Relaxed structures from a DFT study of these cases:
- Ge on Zn's site with added H near the interface of amorphous Al2O3 on amorphous InGaZn4O7
- Ge on Zn's site near the interface of amorphous Al2O3 on amorphous InGaZn4O7

They can include metastable forms and reference structures, such as a clean host or a free molecule. Learned potentials proposed many of the starting structures, and made any amorphous part.

A periodic cell (Al52Ga11GeHIn11O155Zn43, charge +3), relaxed in HSE06:
274
Lattice="11 0 0 0 11 0 0 0 25.5228" pbc="T T T"
O 2.208 0.304 0.007
Al 3.647 1.335 0.024
Zn 3.609 4.369 0.028
Zn 0.587 1.337 0.148
O 5.555 3.89 0.144
Zn 2.356 6.895 0.228
O 8.586 7.75 0.192
Al 10.715 4.595 0.315
Zn 10.564 7.904 0.382
Zn 5.128 8.652 0.354
Ga 6.681 0.502 0.478
In 7.576 5.835 0.604
O 7.033 9.731 0.577
O 3.233 8.803 0.744
Zn 8.649 2.332 1.363
O 3.03 5.606 1.419
O 6.058 7.205 1.427
O 3.998 1.863 1.687
O 10.459 1.584 1.81
O 7.794 4.03 2.027
O 6.905 1.38 2.087
O 10.877 4.498 2.111
O 0.867 7.62 2.102
In 7.766 8.465 2.116
In 5.756 3.205 2.213
Zn 4.485 6.545 2.349
Zn 1.377 5.736 2.518
Zn 2.369 8.887 2.54
O 8.747 6.66 2.668
Zn 10.682 10.927 2.75
Ga 3.089 0.975 3.025
O 9.538 9.391 2.999
O 1.698 10.699 3.012
Zn 0.365 2.818 3.134
O 4.913 4.886 3.271
Zn 10.464 7.675 3.471
In 8.968 4.823 3.606
O 3.812 7.928 3.611
O 6.976 9.584 3.671
Zn 6.333 0.655 3.817
O 2.203 2.443 3.811
O 4.411 0.016 3.876
O 5.55 2.549 4.34
O 1.957 5.473 4.434
Zn 5.268 9 4.396
In 3.478 3.89 4.558
Ga 8.668 10.009 4.63
O 10.232 3.429 4.684
O 10.3 0.182 4.799
Zn 5.822 5.702 4.771
O 0.969 8.439 4.857
Zn 2.618 7.307 5.034
Zn 1.107 10.405 4.975
O 9.969 6.377 5.123
O 7.694 0.457 5.343
O 7.622 4.991 5.284
O 6.394 7.336 5.554
In 0.393 4.867 5.738
Zn 4.239 0.433 5.754
Zn 9.422 1.569 5.918
Ga 8.174 6.853 5.896
O 8.898 8.688 5.95
In 6.446 3.215 6.13
O 4.647 4.676 6.054
O 2.362 0.206 6.233
O 5.104 9.695 6.245
In 10.81 8.005 6.529
O 1.734 3.601 6.724
Zn 6.655 10.779 6.834
O 3.228 7.69 6.857
O 5.371 1.439 7.036
Zn 1.454 1.681 7.003
Zn 5.237 7.951 7.076
O 8.188 2.489 7.154
Zn 2.704 9.567 7.405
O 0.521 6.205 7.478
O 10.666 1.439 7.653
O 8.644 6.801 7.809
O 0.761 9.284 7.783
Zn 4.646 5.114 7.945
O 6.179 3.971 8.172
Zn 2.256 6.847 8.284
Zn 4.142 1.314 8.521
O 6.943 9.887 8.53
Zn 9.652 2.829 8.579
Ga 1.913 3.884 8.552
Zn 7.302 5.474 8.649
O 5.713 6.764 8.566
Zn 6.928 2.258 8.726
Zn 0.026 10.811 8.662
O 2.489 2.17 8.935
O 3.707 10.378 8.882
Zn 10.221 5.727 8.951
In 8.32 8.485 9.018
O 3.103 5.16 9.112
O 0.348 4.086 9.467
O 8.753 4.45 9.452
Zn 5.489 10.302 9.688
O 9.484 10.043 9.783
O 5.622 1.366 9.932
O 2.415 7.723 9.969
O 8.464 1.965 10.097
O 1.138 0.014 10.302
Zn 5.54 7.275 10.394
O 10.388 7.045 10.502
O 7.688 7.227 10.642
In 2.833 9.654 10.694
Ga 8.462 0.275 10.771
In 2.123 1.733 11.014
Ga 8.329 3.63 11.132
Zn 3.462 5.12 11.213
Ga 1.129 7.267 11.158
O 4.938 8.971 11.157
Ga 5.35 2.447 11.396
O 6.529 3.892 11.367
Zn 0.347 4.425 11.429
Zn 10.821 10.078 11.42
O 3.668 3.196 11.484
H 6.287 9.784 11.506
O 7.125 10.318 11.605
O 3.466 0.317 11.818
Ge 8.996 6.898 11.788
O 9.494 5.093 11.914
O 4.93 6.215 11.923
O 0.566 2.631 12.076
O 1.695 5.744 12.073
O 1.169 8.859 12.057
O 9.547 0.256 12.288
O 9.436 8.42 12.645
Zn 6.377 5.282 12.798
O 8.456 2.671 12.854
Zn 4.765 7.901 13.005
O 5.617 1.634 13.137
Ga 10.133 1.902 13.113
Zn 8.037 9.686 13.22
Al 4.101 0.525 13.427
O 8.024 6.336 13.47
Zn 0.125 8.533 13.735
O 3.01 7.548 13.853
Zn 9.65 5.269 13.957
Ga 7.109 2.425 14.126
Zn 4.306 3.225 14.126
Al 2.045 6.053 14.068
O 6.37 8.381 14.08
Zn 1.528 2.682 14.189
O 2.732 4.406 14.222
O 0.234 6.635 14.229
O 0.222 1.163 14.316
O 3.149 1.656 14.252
O 6.212 4.086 14.334
O 4.252 9.977 14.33
O 10.511 3.675 14.41
O 7.255 10.681 14.643
O 1.274 9.623 14.852
Al 7.557 7.374 14.969
Al 2.889 8.912 14.972
Al 5.823 9.796 15.272
Al 0.388 10.998 15.554
O 7.834 1.922 15.752
O 9.073 7.861 15.752
O 9.731 10.422 15.934
Al 8.165 0.222 16.023
O 4.346 5.675 15.992
O 1.836 5.993 15.971
O 4.614 3.224 16.147
Al 10.769 3.755 16.135
Al 5.908 4.782 16.072
Al 0.221 6.701 16.072
Al 2.975 4.424 16.158
O 6.813 6.377 16.159
O 1.5 3.248 16.252
O 10.096 5.417 16.532
O 5.358 0.159 16.551
O 3.201 8.391 16.6
O 6.449 8.908 16.68
O 0.905 0.575 17.035
O 7.409 4.169 16.977
Al 9.738 8.961 16.955
Al 4.863 1.777 17.136
O 0.34 8.181 17.057
O 9.845 2.881 17.263
Al 3.544 6.478 17.417
Al 1.641 2.002 17.551
Al 7.968 2.547 17.557
Al 8.584 5.339 17.561
O 7.759 0.055 17.738
Al 6.444 7.463 17.785
O 3.304 1.527 17.938
O 3.083 4.716 17.924
Al 1.933 8.636 17.856
Al 6.118 10.254 17.99
O 6.185 2.355 18.207
O 5.065 6.528 18.409
O 7.819 6.607 18.517
O 2.44 7.173 18.618
O 9.491 9.441 18.645
O 2.234 10.047 18.815
O 1.105 2.95 18.922
O 5.975 8.811 19.046
O 8.798 1.917 19.115
Al 10.217 3.073 19.13
O 9.201 4.587 19.102
O 5.122 0.142 19.316
Al 8.973 0.156 19.26
Al 3.359 0.334 19.251
Al 2.537 4.191 19.495
Al 5.764 3.109 19.731
O 6.485 4.704 20.044
Al 10.017 8.52 20.049
O 3.966 3.112 20.098
O 1.158 5.289 20.067
Al 5.216 5.935 20.073
O 0.748 8.416 20.1
O 10.692 0.258 20.247
Al 8.201 5.636 20.152
Al 2.046 6.951 20.328
O 9.325 7.021 20.447
Al 1.2 10.148 20.409
O 3.594 5.581 20.623
Al 5.057 8.649 20.558
O 7.774 10.796 20.55
O 2.467 0.422 20.776
Al 6.133 0.353 20.876
O 10.56 3.026 20.954
O 3.326 8.337 20.952
O 5.925 2.077 21.147
O 5.879 7.167 21.172
Al 0.6 4.359 21.424
O 9.551 9.194 21.638
O 5.312 9.988 21.648
Al 10.773 1.42 21.671
Al 4.273 2.635 21.842
O 2.217 3.765 22.046
O 8.408 5.553 22.012
O 1.855 6.636 22.124
Al 9.047 7.305 22.178
Al 8.427 10.481 22.223
O 0.972 10.076 22.336
O 9.26 1.119 22.513
Al 3.312 5.343 22.499
Al 2.376 0.319 22.565
Al 2.995 8.08 22.721
O 3.982 1.15 22.765
O 4.736 4.087 22.805
O 1.095 1.612 22.937
O 6.856 0.329 22.97
O 10.819 4.82 22.959
O 7.658 7.932 23.006
O 4.232 6.844 23.145
Al 5.995 7.23 23.066
Al 8.989 4.586 23.324
O 10.451 7.497 23.267
O 7.588 3.388 23.384
Al 10.639 9.315 23.352
Al 5.089 10.568 23.372
Al 7.922 1.665 23.521
O 3.278 9.852 23.474
Al 0.829 6.361 23.626
Al 1.673 3.266 23.765
O 8.984 9.943 23.889
Al 6.071 4.218 23.971
O 2.322 5.106 24.089
O 5.788 8.876 24.08
O 6.546 5.885 24.195
O 1.946 7.883 24.182
Al 7.729 8.884 24.548
O 3.033 2.726 24.762
Al 2.143 9.567 24.987
O 5.078 0.406 25.075
O 0.419 3.171 25.089
O 9.102 4.755 25.109
O 0.322 9.551 25.065
O 8.04 1.482 25.247
O 0.39 6.156 25.411

A periodic cell (Al52Ga11GeHIn11O155Zn43, charge +2, net moment 1 μB), relaxed in HSE06:
274
Lattice="11 0 0 0 11 0 0 0 25.5228" pbc="T T T"
Al 3.638 1.344 0.009
Zn 3.602 4.387 0.008
Zn 0.573 1.334 0.145
O 5.553 3.902 0.144
O 8.569 7.744 0.169
Al 10.703 4.587 0.315
Zn 2.285 6.941 0.311
Zn 10.535 7.895 0.365
Zn 5.109 8.633 0.359
Ga 6.666 0.491 0.482
In 7.573 5.816 0.612
O 7.017 9.722 0.58
O 3.221 8.82 0.759
Zn 8.644 2.307 1.374
O 3.028 5.598 1.411
O 6.048 7.187 1.412
O 3.993 1.867 1.668
O 10.451 1.554 1.806
O 7.79 3.994 2.032
O 6.899 1.361 2.092
O 10.88 4.479 2.105
O 0.889 7.59 2.069
In 7.761 8.44 2.105
In 5.747 3.188 2.223
Zn 4.493 6.507 2.348
Zn 1.389 5.697 2.533
O 8.736 6.614 2.594
Zn 2.375 8.868 2.582
Zn 10.695 10.895 2.756
Ga 3.087 0.956 2.999
O 9.543 9.351 2.977
O 1.696 10.683 3.008
Zn 0.363 2.792 3.122
O 4.928 4.866 3.29
Zn 10.484 7.646 3.451
In 8.964 4.809 3.605
O 3.824 7.889 3.602
O 6.977 9.537 3.668
Zn 6.35 0.602 3.809
O 2.206 2.43 3.78
O 4.424 10.991 3.808
O 5.525 2.502 4.355
O 1.979 5.447 4.423
Zn 5.264 8.959 4.41
In 3.481 3.857 4.572
Ga 8.676 9.963 4.623
O 10.234 3.4 4.664
O 10.306 0.135 4.787
Zn 5.798 5.725 4.818
O 1.011 8.397 4.798
Zn 1.127 10.368 5.012
O 9.982 6.335 5.061
Zn 2.67 7.268 5.064
O 7.612 4.986 5.267
O 7.683 0.383 5.357
O 6.409 7.349 5.597
Zn 4.287 0.521 5.67
In 0.41 4.826 5.707
Zn 9.429 1.513 5.91
Ga 8.187 6.829 5.909
O 8.953 8.639 5.91
In 6.458 3.204 6.128
O 4.652 4.646 6.054
O 2.429 0.229 6.176
O 4.984 9.702 6.199
In 10.857 7.976 6.491
O 1.783 3.577 6.684
Zn 6.599 10.719 6.846
O 3.319 7.615 6.861
O 5.417 1.407 7.032
Zn 1.506 1.656 6.99
O 8.21 2.46 7.116
Zn 5.385 8.052 7.214
Zn 2.918 9.558 7.307
O 0.547 6.171 7.414
O 10.706 1.403 7.597
O 0.907 9.303 7.607
O 8.661 6.769 7.785
Zn 4.65 5.103 7.942
O 6.188 3.944 8.153
Zn 2.282 6.83 8.258
O 6.743 9.524 8.373
Zn 4.214 1.179 8.548
Zn 9.684 2.787 8.532
Ga 1.964 3.834 8.522
Zn 0.092 10.739 8.547
O 5.688 6.688 8.602
Zn 6.94 2.241 8.705
Zn 7.295 5.46 8.685
Zn 10.214 5.641 8.826
O 2.559 2.122 8.893
O 3.888 10.269 8.886
O 3.097 5.135 9.117
In 8.318 8.448 9.063
O 0.368 4.002 9.4
O 8.76 4.399 9.391
O 9.556 10.02 9.653
O 5.665 1.343 9.931
O 2.302 7.707 9.942
O 8.519 1.934 10.03
Zn 5.669 10.185 9.984
O 1.246 10.956 10.18
O 10.374 6.954 10.341
Zn 5.493 7.192 10.424
O 7.666 7.057 10.575
In 2.89 9.587 10.608
Ga 8.571 0.257 10.739
In 2.16 1.69 10.975
Ga 8.333 3.536 11.082
Ga 1.053 7.209 11.134
Zn 3.425 5.077 11.231
O 4.77 8.789 11.235
O 7.208 10.191 11.201
O 6.55 3.86 11.345
Zn 10.93 10.155 11.323
Ga 5.364 2.43 11.374
Zn 0.369 4.334 11.357
O 3.671 3.156 11.473
Ge 9.03 6.693 11.662
O 3.439 0.247 11.805
O 9.494 4.903 11.852
O 4.908 6.108 11.966
O 0.629 2.579 12.092
O 1.638 5.7 12.053
O 0.921 8.754 12.076
O 9.706 0.302 12.173
O 8.416 2.561 12.841
Zn 6.403 5.233 12.803
Zn 4.675 7.806 13.016
Zn 7.328 9.66 12.978
O 5.594 1.583 13.097
Ga 10.134 1.892 13.11
Al 4.069 0.505 13.404
O 8.029 6.265 13.489
Zn 10.967 8.513 13.74
O 2.916 7.539 13.846
O 8.97 8.801 13.791
Zn 9.658 5.235 13.917
Ga 7.074 2.348 14.117
Zn 4.272 3.231 14.112
Al 1.967 6.049 14.104
O 6.264 8.35 14.114
O 3.125 1.658 14.204
Zn 1.502 2.66 14.167
O 2.678 4.407 14.231
O 0.162 6.62 14.248
O 6.184 4.03 14.329
O 0.151 1.16 14.384
O 10.485 3.635 14.388
O 4.17 9.987 14.358
H 9.084 9.479 14.483
O 7.076 10.737 14.621
Al 7.704 7.451 14.907
O 1.187 9.598 14.857
Al 2.808 8.908 14.955
Al 5.713 9.783 15.321
Al 0.307 10.961 15.577
O 7.788 1.899 15.769
O 9.614 10.337 15.933
Al 8.035 0.183 16.028
Al 5.92 4.831 16.027
O 4.326 5.668 15.969
O 1.784 6.017 15.991
O 4.544 3.21 16.133
Al 10.738 3.692 16.122
O 6.829 6.436 16.088
Al 0.113 6.719 16.109
O 9.157 7.629 16.058
Al 2.944 4.405 16.151
O 1.474 3.207 16.251
O 5.29 0.143 16.612
O 10.121 5.324 16.559
O 3.207 8.41 16.579
O 6.521 8.961 16.685
O 7.398 4.195 16.953
O 0.822 0.526 17.071
Al 4.813 1.791 17.139
O 0.371 8.208 17.115
Al 9.75 8.935 17.06
O 9.824 2.811 17.263
Al 3.518 6.471 17.392
Al 7.942 2.558 17.547
Al 8.57 5.393 17.517
Al 1.582 1.965 17.555
Al 6.438 7.468 17.735
O 7.726 0.089 17.774
O 3.256 1.52 17.946
O 3.056 4.72 17.913
Al 1.964 8.654 17.854
Al 6.096 10.277 18.03
O 6.147 2.378 18.194
O 5.062 6.515 18.361
O 7.776 6.61 18.525
O 2.468 7.196 18.628
O 9.471 9.475 18.703
O 2.243 10.052 18.839
O 1.075 2.948 18.92
O 5.91 8.809 19.024
Al 10.182 3.089 19.122
O 9.187 4.609 19.071
O 8.747 1.953 19.152
Al 8.944 0.191 19.281
Al 3.35 0.352 19.275
O 5.112 0.166 19.359
Al 2.514 4.184 19.477
Al 5.748 3.113 19.731
O 6.468 4.707 20.043
Al 5.209 5.949 20.037
O 3.945 3.11 20.091
O 1.154 5.297 20.064
Al 8.184 5.644 20.129
O 0.742 8.422 20.129
Al 10.016 8.537 20.082
O 10.681 0.275 20.262
Al 2.049 6.959 20.328
O 9.302 7.041 20.445
Al 1.194 10.156 20.422
O 3.593 5.59 20.614
Al 5.035 8.657 20.559
O 7.757 10.8 20.571
O 2.448 0.438 20.793
Al 6.121 0.369 20.919
O 10.538 3.043 20.953
O 3.311 8.347 20.969
O 5.907 2.096 21.16
O 5.864 7.173 21.156
Al 0.594 4.365 21.418
Al 10.757 1.439 21.674
O 9.552 9.207 21.664
O 5.303 9.982 21.662
Al 4.244 2.644 21.843
O 2.213 3.759 22.033
O 8.407 5.551 22.002
O 1.85 6.637 22.126
Al 9.037 7.296 22.181
Al 8.417 10.486 22.236
O 0.964 10.081 22.353
O 9.247 1.126 22.524
Al 3.307 5.346 22.489
Al 2.358 0.326 22.581
Al 2.985 8.076 22.734
O 3.967 1.153 22.77
O 4.722 4.091 22.807
O 1.077 1.623 22.939
O 6.838 0.338 22.967
O 10.816 4.816 22.958
O 7.644 7.943 22.99
O 4.227 6.841 23.141
Al 5.987 7.228 23.053
Al 8.982 4.584 23.317
O 10.445 7.493 23.268
O 7.577 3.391 23.38
Al 10.625 9.316 23.355
Al 5.071 10.559 23.382
Al 7.905 1.672 23.526
O 3.268 9.849 23.482
Al 0.834 6.356 23.633
Al 1.661 3.277 23.762
O 8.966 9.947 23.902
Al 6.063 4.225 23.968
O 2.305 5.099 24.075
O 5.777 8.87 24.084
O 6.549 5.888 24.181
O 1.945 7.872 24.2
Al 7.707 8.88 24.546
O 3.026 2.736 24.751
Al 2.134 9.567 24.993
O 5.067 0.404 25.072
O 0.409 3.167 25.088
O 9.092 4.745 25.103
O 0.31 9.545 25.068
O 8.019 1.479 25.25
O 0.37 6.148 25.405
O 2.197 0.313 25.508

A periodic cell (Al52Ga11GeHIn11O155Zn43, charge +2, net moment 1 μB), relaxed in HSE06:
274
Lattice="11 0 0 0 11 0 0 0 25.5228" pbc="T T T"
Al 3.624 1.333 0.02
Zn 3.576 4.366 0.022
Zn 0.558 1.318 0.158
O 5.523 3.871 0.153
O 8.562 7.748 0.178
Al 10.692 4.574 0.32
Zn 2.278 6.932 0.313
Zn 10.528 7.892 0.378
Zn 5.1 8.633 0.372
Ga 6.651 0.491 0.486
In 7.573 5.822 0.632
O 7.006 9.722 0.581
O 3.21 8.814 0.761
Zn 8.63 2.305 1.38
O 3.017 5.592 1.417
O 6.042 7.191 1.424
O 3.975 1.865 1.676
O 10.44 1.555 1.817
O 7.777 3.994 2.043
O 6.885 1.362 2.094
O 10.872 4.474 2.11
O 0.879 7.592 2.072
In 7.755 8.448 2.113
In 5.733 3.189 2.232
Zn 4.483 6.509 2.352
Zn 1.376 5.698 2.537
O 8.726 6.615 2.596
Zn 2.366 8.876 2.583
Zn 10.694 10.9 2.771
Ga 3.078 0.961 3.015
O 9.538 9.358 2.986
O 1.691 10.687 3.022
Zn 0.357 2.793 3.133
O 4.92 4.873 3.299
Zn 10.482 7.658 3.462
In 8.956 4.814 3.611
O 3.821 7.9 3.6
O 6.974 9.549 3.674
Zn 6.345 0.608 3.816
O 2.199 2.438 3.794
O 4.42 10.997 3.818
O 5.514 2.51 4.362
O 1.971 5.458 4.426
Zn 5.258 8.972 4.415
In 3.473 3.869 4.585
Ga 8.672 9.98 4.63
O 10.228 3.409 4.675
O 10.305 0.147 4.796
Zn 5.794 5.737 4.822
O 1.002 8.406 4.803
Zn 1.124 10.378 5.035
O 9.975 6.348 5.065
Zn 2.663 7.283 5.058
O 7.609 4.998 5.274
O 7.683 0.404 5.358
O 6.408 7.36 5.602
Zn 4.293 0.535 5.68
In 0.402 4.842 5.714
Zn 9.436 1.542 5.909
Ga 8.185 6.847 5.912
O 8.947 8.657 5.916
In 6.459 3.217 6.13
O 4.653 4.658 6.061
O 2.434 0.249 6.182
O 5.005 9.723 6.204
In 10.851 7.994 6.501
O 1.783 3.605 6.692
O 3.325 7.644 6.846
Zn 6.608 10.746 6.859
O 5.422 1.431 7.04
Zn 1.518 1.681 6.996
O 8.211 2.478 7.118
Zn 5.384 8.076 7.218
Zn 2.909 9.577 7.325
O 0.55 6.192 7.418
O 10.712 1.451 7.599
O 0.892 9.349 7.589
O 8.676 6.801 7.791
Zn 4.67 5.12 7.947
O 6.206 3.968 8.158
Zn 2.304 6.825 8.23
O 6.753 9.574 8.402
Zn 9.678 2.825 8.533
Ga 1.967 3.858 8.53
Zn 0.093 10.784 8.548
Zn 4.218 1.189 8.553
O 5.71 6.713 8.602
Zn 6.941 2.261 8.71
Zn 7.316 5.487 8.67
O 2.573 2.152 8.894
Zn 10.235 5.687 8.86
O 3.893 10.287 8.886
O 3.12 5.146 9.118
In 8.33 8.487 9.059
O 0.388 4.053 9.433
O 8.779 4.445 9.398
O 9.566 10.055 9.663
O 5.67 1.358 9.937
O 2.349 7.715 9.894
O 8.514 1.983 10.031
Zn 5.694 10.219 10.031
O 1.254 0.007 10.161
O 10.407 7.023 10.374
Zn 5.525 7.223 10.424
O 7.695 7.135 10.601
In 2.888 9.616 10.608
Ga 8.58 0.304 10.74
In 2.17 1.722 10.973
Ga 8.345 3.586 11.092
Ga 1.115 7.24 11.104
Zn 3.459 5.091 11.212
O 4.776 8.818 11.22
Zn 10.947 10.178 11.316
O 7.227 10.259 11.266
Ga 5.38 2.435 11.387
O 6.557 3.874 11.36
Zn 0.371 4.388 11.393
O 3.693 3.175 11.493
Ge 9.061 6.782 11.695
O 3.453 0.283 11.81
O 9.492 4.96 11.87
O 4.918 6.138 11.962
O 1.111 8.84 11.987
O 9.771 0.397 12.122
O 0.675 2.639 12.119
O 1.676 5.747 12.069
Zn 6.394 5.239 12.814
O 8.44 2.607 12.858
Zn 4.678 7.863 12.98
Zn 7.548 9.675 13.027
O 5.618 1.589 13.112
Ga 10.163 1.945 13.106
O 9.318 8.82 13.335
Al 4.085 0.519 13.41
O 7.944 6.249 13.597
Zn 0.245 8.626 13.7
Zn 9.625 5.325 13.942
O 2.946 7.564 13.88
Ga 7.095 2.373 14.12
Zn 4.29 3.232 14.109
Al 2.008 6.054 14.072
O 6.275 8.363 14.091
O 3.152 1.663 14.242
Zn 1.534 2.69 14.161
O 2.712 4.413 14.229
O 0.221 6.702 14.255
H 9.18 8.53 14.271
O 0.162 1.238 14.408
O 10.518 3.747 14.385
O 6.17 4.024 14.352
O 4.206 9.995 14.355
O 7.138 10.695 14.636
O 1.302 9.704 14.893
Al 7.429 7.325 14.994
Al 2.875 8.93 15.001
Al 5.741 9.802 15.308
Al 0.342 0.028 15.594
O 7.816 1.893 15.765
O 8.918 7.889 15.798
Al 8.112 0.181 15.998
O 4.309 5.657 16.012
O 1.815 5.97 15.989
O 9.695 10.417 15.962
Al 10.75 3.767 16.111
Al 5.863 4.745 16.084
Al 0.222 6.69 16.084
O 4.57 3.214 16.171
Al 2.949 4.406 16.169
O 6.721 6.359 16.219
O 1.475 3.241 16.261
O 10.069 5.437 16.543
O 5.292 0.148 16.591
O 3.166 8.375 16.621
O 6.341 8.885 16.698
O 7.383 4.155 16.978
O 0.29 8.181 17.047
Al 9.681 8.957 16.971
O 0.839 0.579 17.098
Al 4.822 1.77 17.154
O 9.822 2.915 17.257
Al 3.501 6.461 17.431
Al 7.95 2.534 17.535
Al 1.602 2.007 17.566
Al 8.559 5.324 17.573
O 7.717 0.001 17.729
Al 6.396 7.441 17.805
O 3.05 4.701 17.944
Al 1.889 8.625 17.861
O 3.263 1.521 17.957
Al 6.071 10.232 18.005
O 6.161 2.338 18.212
O 5.007 6.532 18.447
O 7.78 6.587 18.535
O 2.38 7.155 18.623
O 9.46 9.421 18.665
O 2.2 10.028 18.826
O 1.074 2.95 18.943
O 8.782 1.889 19.08
Al 10.187 3.066 19.123
O 9.166 4.573 19.119
O 5.965 8.797 19.078
Al 8.935 0.132 19.249
O 5.082 0.125 19.335
Al 3.32 0.319 19.258
Al 2.505 4.181 19.516
Al 5.74 3.091 19.735
O 3.944 3.099 20.11
O 6.45 4.688 20.055
O 1.12 5.284 20.082
Al 5.178 5.915 20.094
O 0.715 8.404 20.116
Al 9.986 8.504 20.065
Al 8.164 5.625 20.163
O 10.659 0.241 20.258
Al 2.009 6.942 20.34
Al 1.165 10.136 20.418
O 9.297 7.005 20.462
O 3.555 5.563 20.637
Al 5.033 8.626 20.575
O 7.747 10.792 20.555
O 2.433 0.407 20.784
Al 6.101 0.334 20.884
O 10.515 3.013 20.955
O 3.301 8.318 20.964
O 5.905 2.061 21.154
O 5.85 7.142 21.19
Al 0.557 4.344 21.428
O 9.521 9.181 21.65
Al 10.74 1.409 21.672
O 5.29 9.966 21.662
Al 4.255 2.619 21.85
O 2.178 3.75 22.039
O 8.372 5.541 22.025
O 1.827 6.632 22.137
Al 9.019 7.289 22.193
Al 8.4 10.473 22.227
O 0.944 10.059 22.345
O 9.23 1.11 22.52
Al 3.277 5.325 22.509
Al 2.346 0.304 22.572
Al 2.969 8.06 22.738
O 3.956 1.132 22.765
O 4.708 4.072 22.815
O 1.063 1.598 22.934
O 6.83 0.314 22.978
O 10.783 4.806 22.964
O 7.627 7.924 23.01
Al 5.969 7.21 23.083
O 4.205 6.821 23.156
Al 8.956 4.572 23.335
O 10.428 7.485 23.276
O 7.556 3.373 23.392
Al 10.611 9.304 23.359
Al 5.062 10.549 23.382
Al 7.893 1.652 23.531
O 3.251 9.836 23.479
Al 0.811 6.345 23.642
Al 1.642 3.252 23.762
O 8.957 9.935 23.894
Al 6.043 4.207 23.988
O 2.279 5.081 24.084
O 5.756 8.859 24.092
O 6.529 5.87 24.209
O 1.928 7.862 24.208
Al 7.697 8.878 24.551
O 3.01 2.718 24.749
Al 2.121 9.558 24.997
O 5.053 0.397 25.075
O 0.39 3.15 25.088
O 9.076 4.732 25.118
O 0.298 9.541 25.069
O 8.015 1.467 25.255
O 0.353 6.139 25.414
O 2.184 0.301 25.519
